Relaxed surfaces of InNFH (P21)

Miller indices refer to the conventional cell with roughly a = 4.8 Å, b = 5.5 Å, c = 13.5 Å, beta = 90.5°. A slab's termination, or an adsorbate's site, needn't be the most stable one. Unless it was free, the lattice is the bulk crystal's, which may come from another functional.

A (100) slab (24 F, 24 H, 24 In and 24 N atoms), relaxed in r2SCAN+rVV10:
96
Lattice="5.4847 0 0 0 13.323 0 0 0 30.2061" pbc="T T F"
H 5.314 0.938 6.956
F 0.599 10.647 7.824
N 0.293 0.875 7.856
F 0.573 4.35 7.949
F 0.501 7.491 8.039
In 5.466 12.484 8.885
In 0.209 2.504 9.127
H 2.747 2.123 9.429
H 2.788 5.864 9.411
In 0.257 9.179 9.375
H 2.815 9.226 9.434
In 0.234 5.836 9.461
F 1.846 12.499 10.116
N 2.086 2.326 10.183
N 4.805 10.98 10.169
N 2.208 5.831 10.255
N 2.2 9.229 10.251
F 4.535 0.763 10.407
N 4.881 4.032 10.366
N 4.91 7.538 10.5
H 5.446 11.122 10.956
H 5.464 3.964 11.204
In 2.914 4.051 11.174
In 2.969 7.512 11.342
H 0.022 7.553 11.331
In 2.97 10.875 11.293
In 2.568 0.81 11.58
H 0.032 1.005 11.901
F 0.926 10.717 12.638
N 3.364 12.458 12.615
N 0.676 0.886 12.689
F 3.626 2.552 12.676
F 1.226 4.228 12.717
F 4 5.834 12.699
F 3.905 9.172 12.704
F 1.309 7.522 12.806
H 2.728 12.353 13.407
In 5.268 12.555 13.661
In 0.263 2.447 14.045
In 0.199 5.82 14.174
H 2.757 5.818 14.225
In 0.2 9.284 14.206
H 2.763 9.331 14.269
H 2.773 2.144 14.403
N 4.849 11.053 15.049
F 4.561 0.826 15.111
N 4.907 4.046 15.105
N 2.164 5.816 15.062
N 4.906 7.549 15.145
N 2.164 9.32 15.101
F 1.819 12.54 15.095
N 2.106 2.313 15.157
H 0.031 11.222 15.803
H 0.02 4.034 15.937
In 2.942 4.082 16
H 0.014 7.548 15.981
In 2.941 7.546 16.032
In 3.006 10.919 16.161
In 2.526 0.811 16.545
H 5.47 1.012 16.799
F 4.051 5.844 17.4
F 1.163 4.194 17.503
F 1.258 7.531 17.507
F 3.968 9.138 17.489
F 0.884 10.814 17.53
N 3.418 12.48 17.517
N 0.622 0.908 17.591
F 3.668 2.649 17.568
H 2.774 12.361 18.305
In 5.31 12.556 18.626
In 0.227 2.491 18.913
H 2.764 5.813 18.875
In 0.226 5.854 18.864
In 0.171 9.315 19.032
H 2.722 9.402 19.002
H 2.704 2.244 19.25
N 2.168 5.828 19.707
N 2.138 9.334 19.84
F 1.793 12.603 19.799
N 2.063 2.386 20.037
N 4.942 4.137 19.955
N 4.95 7.535 19.952
N 4.829 11.04 20.023
F 4.588 0.867 20.09
In 2.977 7.53 20.745
H 0.073 4.14 20.772
In 3 4.187 20.831
H 0.045 7.502 20.795
H 0.005 11.243 20.777
In 2.951 10.862 21.079
In 2.724 0.882 21.321
F 3.243 5.875 22.167
F 3.316 9.016 22.257
N 3.035 12.491 22.35
F 3.341 2.719 22.382
H 2.572 12.428 23.25

A (001) slab (8 F, 8 H, 8 In and 8 N atoms), relaxed in r2SCAN+rVV10:
32
Lattice="4.7966 0 0 0 5.4847 0 0 0 25.9772" pbc="T T F"
H 0.156 5.216 6.228
N 4.595 4.562 6.923
F 2.461 1.559 7.208
In 1.117 3.075 7.423
In 4.02 0.122 8.685
N 0 2.097 8.949
F 2.388 3.999 8.935
H 3.937 2.651 8.953
F 2.422 0.998 10.384
N 4.764 4.792 10.544
In 1.008 2.884 10.646
H 0.758 5.426 10.679
H 3.155 2.757 12.069
In 3.399 5.309 12.062
N 2.365 3.395 12.179
F 0 1.739 12.251
F 0.06 4.482 13.726
N 2.492 0.653 13.799
H 1.702 0.015 13.909
In 1.458 2.566 13.915
In 3.848 0.142 15.331
H 4.099 2.684 15.298
N 0.092 2.05 15.433
F 2.434 3.74 15.593
F 2.468 1.257 17.042
N 0.059 4.84 17.028
H 0.919 5.393 17.024
In 0.836 2.865 17.292
In 3.739 0.333 18.554
F 2.396 4.302 18.769
N 0.261 1.819 19.055
H 4.7 2.473 19.749

A (100) slab (40 F, 40 H, 40 In and 40 N atoms), relaxed in r2SCAN+rVV10 with the first 62 atoms held:
160
Lattice="5.4847 0 0 0 13.323 0 0 0 39.7993" pbc="T T F"
F 4.514 0.831 15.142
N 4.866 7.538 15.15
N 2.064 2.351 15.156
H 5.464 11.15 15.814
In 2.907 4.112 16.006
H 5.461 4.083 15.961
In 2.904 7.539 16.035
H 5.456 7.528 15.984
In 2.952 10.891 16.125
In 2.48 0.825 16.502
H 5.446 1.018 16.763
N 3.335 12.478 17.449
F 3.633 2.623 17.519
F 1.141 4.248 17.539
F 3.968 5.844 17.453
F 3.884 9.129 17.464
F 0.891 10.753 17.483
N 0.593 0.899 17.553
F 1.226 7.532 17.55
H 2.704 12.359 18.239
In 5.222 12.552 18.501
In 0.21 2.486 18.878
In 0.162 5.838 18.967
H 2.714 5.849 19.019
In 0.165 9.265 18.996
H 2.719 9.294 19.041
H 2.722 2.227 19.189
N 4.806 11.026 19.847
F 4.514 0.842 19.939
N 4.868 4.087 19.927
N 2.124 5.839 19.853
N 4.866 7.548 19.947
N 2.126 9.301 19.872
F 1.772 12.545 19.86
N 2.064 2.362 19.953
H 5.464 11.16 20.61
In 2.907 4.122 20.803
H 5.461 4.093 20.758
In 2.904 7.55 20.832
H 5.456 7.539 20.78
In 2.952 10.902 20.922
In 2.48 0.836 21.298
H 5.446 1.028 21.56
F 3.968 5.855 22.249
N 3.335 12.488 22.246
F 3.633 2.634 22.316
F 1.141 4.259 22.335
F 1.226 7.543 22.347
F 3.884 9.139 22.261
F 0.891 10.764 22.28
N 0.593 0.91 22.35
H 2.704 12.37 23.036
In 5.222 12.563 23.297
In 0.21 2.497 23.674
In 0.162 5.848 23.764
H 2.714 5.86 23.816
In 0.165 9.276 23.793
H 2.719 9.305 23.838
H 2.722 2.238 23.986
N 2.124 5.85 24.649
N 4.806 11.036 24.643
F 1.772 12.556 24.657
H 5.301 0.938 6.964
F 0.568 10.652 7.826
N 0.278 0.875 7.866
F 0.539 4.344 7.949
F 0.472 7.495 8.031
In 5.436 12.486 8.893
In 0.169 2.5 9.139
In 0.194 5.835 9.449
H 2.746 5.857 9.405
In 0.22 9.18 9.37
H 2.776 9.236 9.432
H 2.705 2.125 9.451
F 1.809 12.505 10.132
N 2.044 2.327 10.203
N 2.165 5.83 10.247
N 2.16 9.237 10.249
N 4.768 10.98 10.17
F 4.498 0.773 10.414
N 4.836 4.037 10.363
N 4.867 7.536 10.484
H 5.409 11.118 10.958
H 5.422 3.973 11.2
In 2.872 4.057 11.18
In 2.926 7.513 11.327
H 5.461 7.55 11.317
In 2.933 10.882 11.294
In 2.529 0.814 11.602
H 5.476 1.012 11.922
F 0.89 10.729 12.634
N 3.338 12.46 12.622
N 0.635 0.895 12.711
F 3.596 2.567 12.689
F 1.177 4.233 12.717
F 3.957 5.835 12.69
F 3.876 9.16 12.69
F 1.257 7.522 12.786
H 2.7 12.352 13.413
In 5.243 12.551 13.679
In 0.213 2.461 14.061
In 0.16 5.822 14.162
H 2.718 5.832 14.217
In 0.156 9.263 14.187
H 2.718 9.292 14.235
H 2.722 2.2 14.39
N 2.121 5.827 15.05
N 4.807 11.028 15.042
N 4.869 4.066 15.123
N 2.119 9.293 15.066
F 1.761 12.539 15.059
F 4.504 0.848 24.741
N 4.862 4.094 24.733
N 4.863 7.56 24.75
N 2.127 9.321 24.676
N 2.064 2.359 24.757
H 5.464 11.188 25.409
In 2.899 4.125 25.612
H 5.461 4.095 25.564
In 2.903 7.565 25.637
H 5.46 7.555 25.583
In 2.956 10.926 25.739
In 2.501 0.836 26.12
H 5.442 1.035 26.387
F 3.999 5.866 27.013
F 1.134 4.227 27.109
F 1.214 7.552 27.109
F 3.92 9.154 27.083
F 0.854 10.821 27.11
N 3.377 12.492 27.089
N 0.596 0.927 27.177
F 3.632 2.658 27.166
H 2.733 12.375 27.877
In 5.272 12.573 28.197
In 0.191 2.506 28.505
H 2.719 5.838 28.483
In 0.183 5.874 28.472
In 0.13 9.33 28.619
H 2.679 9.414 28.599
H 2.667 2.269 28.841
N 2.125 5.851 29.315
N 2.094 9.351 29.436
F 1.755 12.614 29.385
N 2.026 2.407 29.629
N 4.903 4.151 29.55
N 4.907 7.557 29.552
N 4.786 11.06 29.596
F 4.551 0.883 29.668
H 5.448 11.263 30.349
H 0.033 4.151 30.367
In 2.962 4.208 30.43
H 0.004 7.53 30.394
In 2.936 7.553 30.35
In 2.912 10.887 30.66
In 2.694 0.902 30.907
F 3.215 5.893 31.768
F 3.281 9.044 31.85
N 3.021 12.512 31.934
F 3.31 2.736 31.974
H 2.559 12.449 32.835
